Relaxed structures: Fd-3m Si(100) on P-43n Ag3PO4(100)

5 cells of Si(100) on 2 of Ag3PO4(100), with [031] along [011]; the film is strained by −1.5% and −1.5% in the plane and +1.3% along its normal. The learned potential PET-MAD placed the film on the substrate, for up to three pairs of terminations. DFT then relaxed up to 6 Å on each side of the interface, with the rest of the substrate held and the rest of the film rigid, and the same atoms of each slab alone.

The interface (Ag48H10O64P16Si85), relaxed in r2SCAN+rVV10:
223
Lattice="5.9819 5.9819 0 -5.9819 5.9819 0 0 0 61.44" pbc="T T F"
Ag 2.973 5.968 6.912
O 2.196 4.005 7.012
O 3.768 7.925 7.012
O -1.957 8.131 7.065
O 1.956 9.794 7.08
P 2.922 8.937 7.878
P -2.924 8.977 7.869
Ag -0.109 1.555 7.963
Ag 0.108 4.348 7.965
Ag 0.008 7.542 7.997
Ag -0.008 10.333 8.003
O 2.02 2.115 8.648
O -2.009 3.834 8.646
O 2.102 8.078 8.914
O -2.098 9.849 8.894
Ag -2.992 5.967 9.351
Ag 2.988 5.973 9.731
O -5.035 5.12 10.117
O 0.894 5.075 10.111
O -0.945 6.817 10.106
O 5.089 6.862 10.105
Ag -1.587 3.006 10.896
Ag 1.495 2.955 10.896
P -0.037 5.946 11.001
P -5.951 5.995 11.003
Ag -1.566 8.964 10.986
Ag 1.465 8.961 11
O 0.899 0.947 11.886
O -0.907 5.017 11.886
O 0.841 6.855 11.899
O -0.846 11.071 11.901
Ag -2.991 5.982 12.499
Ag 2.991 5.982 12.499
O -2.097 2.097 13.101
O -3.885 3.885 13.101
O 2.097 3.885 13.101
O -2.097 8.079 13.101
Ag 0 1.496 13.995
P -2.991 2.991 13.995
P 2.991 2.991 13.995
Ag 0 4.486 13.995
Ag 0 7.477 13.995
Ag 0 10.468 13.995
O 2.097 2.097 14.888
O -2.097 3.885 14.888
O 3.885 3.885 14.888
O 2.097 8.079 14.888
Ag -2.991 5.982 15.49
Ag 2.991 5.982 15.49
O -0.893 0.893 16.092
O -5.088 5.088 16.092
O 0.894 5.088 16.092
O -0.894 6.875 16.092
P 0 0 16.986
Ag -1.496 2.991 16.986
Ag 1.496 2.991 16.986
P 0 5.982 16.986
Ag -1.496 8.973 16.986
Ag 1.496 8.973 16.986
O 0.893 0.893 17.879
O -0.894 5.088 17.879
O 5.088 5.088 17.879
O 0.894 6.875 17.879
Ag -2.991 5.982 18.481
Ag 2.991 5.982 18.481
O -2.097 2.097 19.083
O -3.885 3.885 19.083
O 2.097 3.885 19.083
O -2.097 8.079 19.083
Ag 0 1.496 19.977
P -2.991 2.991 19.977
P 2.991 2.991 19.977
Ag 0 4.486 19.977
Ag 0 7.477 19.977
Ag 0 10.468 19.977
O 2.097 2.097 20.87
O -2.097 3.885 20.87
O 3.885 3.885 20.87
O 2.097 8.079 20.87
Ag -2.991 5.982 21.472
Ag 2.991 5.982 21.472
O -0.893 0.893 22.074
O -5.088 5.088 22.074
O 0.894 5.088 22.074
O -0.894 6.875 22.074
P 0 0 22.968
Ag -1.496 2.991 22.968
Ag 1.496 2.991 22.968
P 0 5.982 22.968
Ag -1.496 8.973 22.968
Ag 1.496 8.973 22.968
O 0.893 0.893 23.861
O -0.894 5.088 23.861
O 5.088 5.088 23.861
O 0.894 6.875 23.861
Ag -2.991 5.982 24.463
Ag 2.991 5.982 24.463
O 3.593 8.22 24.978
O 2.046 3.794 25.07
O -1.981 8.118 25.097
O 1.77 9.964 25.154
Ag -0.063 1.351 25.785
P -3.158 3.157 25.942
Ag 0.017 7.145 26.025
P -2.988 8.918 25.963
Ag 0.035 4.221 26.094
Ag -0.095 10.35 26.279
O -2.2 4.156 26.643
O -3.816 7.96 26.827
O 3.777 3.952 26.854
O 2.073 8.249 26.99
Ag 2.71 6.022 27.211
O -1.092 1.685 27.699
Ag -2.622 6.252 27.898
O -5.266 5.98 28.292
O -0.197 6.531 28.279
O 0.594 4.155 28.63
P 5.358 6.593 28.685
Ag -2.065 3.539 28.951
O 4.28 5.585 29.001
Ag 1.099 8.764 28.954
Ag -1.576 9.25 29.023
P 0.426 5.524 29.24
Ag 1.93 2.282 29.352
O 1.797 6.136 29.738
O -0.397 1.44 30.047
Ag -4.032 5.093 30.098
O -0.357 5.475 30.596
Si -0.027 9.279 31.146
Si -1.809 4.769 31.156
Si -2.472 8.514 31.24
Si 2.435 6.239 31.328
Si 4.751 7.005 31.465
Si 2.47 4.204 32.521
Si -0.098 11.244 32.52
Si -1.277 3.02 32.639
Si -2.42 6.569 32.555
Si 1.14 7.774 32.555
Si 0.618 3.595 33.877
Si -4.269 5.987 33.863
Si 4.157 4.771 34.024
Si -0.607 7.088 33.954
Si 2.88 8.459 33.985
Si 1.155 1.793 35.279
Si -3.655 4.258 35.332
Si -0.013 5.33 35.325
Si 3.539 6.618 35.317
Si -1.219 8.919 35.32
Si -0.636 1.195 36.688
Si -1.833 4.784 36.688
Si 1.756 5.98 36.688
Si -3.029 8.373 36.688
Si 0.56 9.57 36.688
Si -1.234 2.99 38.064
Si 2.355 4.186 38.064
Si -2.431 6.579 38.064
Si 1.158 7.775 38.064
Si -0.038 11.364 38.064
Si 0.56 3.588 39.44
Si 4.149 4.784 39.44
Si -4.226 5.98 39.44
Si -0.636 7.177 39.44
Si 2.953 8.373 39.44
Si 1.158 1.793 40.816
Si -3.627 4.186 40.816
Si -0.038 5.382 40.816
Si 3.551 6.579 40.816
Si -1.235 8.971 40.816
Si -0.636 1.195 42.192
Si -1.833 4.784 42.192
Si 1.756 5.98 42.192
Si -3.029 8.373 42.192
Si 0.56 9.57 42.192
Si -1.234 2.99 43.568
Si 2.355 4.186 43.568
Si -2.431 6.579 43.568
Si 1.158 7.775 43.568
Si -0.038 11.364 43.568
Si 0.56 3.588 44.944
Si 4.149 4.784 44.944
Si -4.226 5.98 44.944
Si -0.636 7.177 44.944
Si 2.953 8.373 44.944
Si 1.158 1.793 46.32
Si -3.627 4.186 46.32
Si -0.038 5.382 46.32
Si 3.551 6.579 46.32
Si -1.235 8.971 46.32
Si -0.636 1.195 47.696
Si -1.833 4.784 47.696
Si 1.756 5.98 47.696
Si -3.029 8.373 47.696
Si 0.56 9.57 47.696
Si -1.229 2.991 49.066
Si 2.36 4.188 49.066
Si -2.425 6.581 49.066
Si 1.164 7.777 49.066
Si -0.032 11.366 49.066
Si 0.558 3.618 50.441
Si 4.147 4.815 50.441
Si -4.228 6.011 50.441
Si -0.638 7.208 50.441
Si 2.951 8.404 50.441
Si 1.16 1.829 51.813
Si -3.625 4.222 51.813
Si -0.036 5.418 51.813
Si 3.553 6.614 51.813
Si -1.233 9.007 51.813
Si -0.529 0.914 53.121
Si -1.726 4.503 53.121
Si 1.863 5.699 53.121
Si -2.922 8.092 53.121
Si 0.667 9.288 53.121
H -1.257 3.108 53.322
H 2.332 4.304 53.322
H -2.454 6.697 53.322
H 1.135 7.894 53.322
H -0.061 11.483 53.322
H -0.697 1.42 54.506
H -1.893 5.009 54.506
H 1.696 6.206 54.506
H -3.089 8.598 54.506
H 0.5 9.795 54.506

The strained slab of Fd-3m Si(100) alone (H10Si85), relaxed in r2SCAN+rVV10:
95
Lattice="5.9819 5.9819 0 -5.9819 5.9819 0 0 0 38.4" pbc="T T F"
Si 4.605 6.982 7.541
Si 1.259 5.807 7.564
Si -2.511 8.607 7.559
Si -0.883 5.093 8.17
Si -0.41 9.296 8.224
Si -1.127 2.892 8.925
Si 2.332 4.196 8.934
Si -2.374 6.71 8.943
Si -0.139 11.505 8.913
Si 1.082 7.675 8.982
Si -4.219 5.987 10.245
Si 2.933 8.404 10.258
Si 0.626 3.496 10.377
Si 4.059 4.864 10.362
Si -0.651 7.168 10.49
Si 1.181 1.723 11.746
Si -3.634 4.209 11.674
Si -0.011 5.319 11.747
Si 3.532 6.66 11.731
Si -1.266 9.032 11.745
Si -0.639 1.204 13.104
Si -1.835 4.794 13.104
Si 1.754 5.99 13.104
Si -3.032 8.383 13.104
Si 0.557 9.579 13.104
Si -1.237 2.999 14.479
Si 2.352 4.196 14.479
Si -2.434 6.588 14.479
Si 1.155 7.785 14.479
Si -0.041 11.374 14.479
Si 0.557 3.597 15.855
Si 4.146 4.794 15.855
Si -4.228 5.99 15.855
Si -0.639 7.186 15.855
Si 2.95 8.383 15.855
Si 1.155 1.803 17.232
Si -3.63 4.196 17.232
Si -0.041 5.392 17.232
Si 3.548 6.588 17.232
Si -1.237 8.981 17.232
Si -0.639 1.204 18.607
Si -1.835 4.794 18.607
Si 1.754 5.99 18.607
Si -3.032 8.383 18.607
Si 0.557 9.579 18.607
Si -1.237 2.999 19.983
Si 2.352 4.196 19.983
Si -2.434 6.588 19.983
Si 1.155 7.785 19.983
Si -0.041 11.374 19.983
Si 0.557 3.597 21.359
Si 4.146 4.794 21.359
Si -4.228 5.99 21.359
Si -0.639 7.186 21.359
Si 2.95 8.383 21.359
Si 1.155 1.803 22.735
Si -3.63 4.196 22.735
Si -0.041 5.392 22.735
Si 3.548 6.588 22.735
Si -1.237 8.981 22.735
Si -0.639 1.204 24.111
Si -1.835 4.794 24.111
Si 1.754 5.99 24.111
Si -3.032 8.383 24.111
Si 0.557 9.579 24.111
Si -1.232 3.001 25.482
Si 2.358 4.197 25.482
Si -2.428 6.59 25.482
Si 1.161 7.787 25.482
Si -0.035 11.376 25.482
Si 0.555 3.628 26.856
Si 4.144 4.824 26.856
Si -4.23 6.021 26.856
Si -0.641 7.217 26.856
Si 2.948 8.414 26.856
Si 1.157 1.839 28.228
Si -3.628 4.231 28.228
Si -0.039 5.428 28.228
Si 3.55 6.624 28.228
Si -1.235 9.017 28.228
Si -0.532 0.923 29.536
Si -1.728 4.512 29.536
Si 1.861 5.709 29.536
Si -2.925 8.101 29.536
Si 0.664 9.298 29.536
H -1.26 3.118 29.737
H 2.329 4.314 29.737
H -2.457 6.707 29.737
H 1.133 7.903 29.737
H -0.064 11.492 29.737
H -0.699 1.43 30.922
H -1.896 5.019 30.922
H 1.693 6.215 30.922
H -3.092 8.608 30.922
H 0.497 9.805 30.922
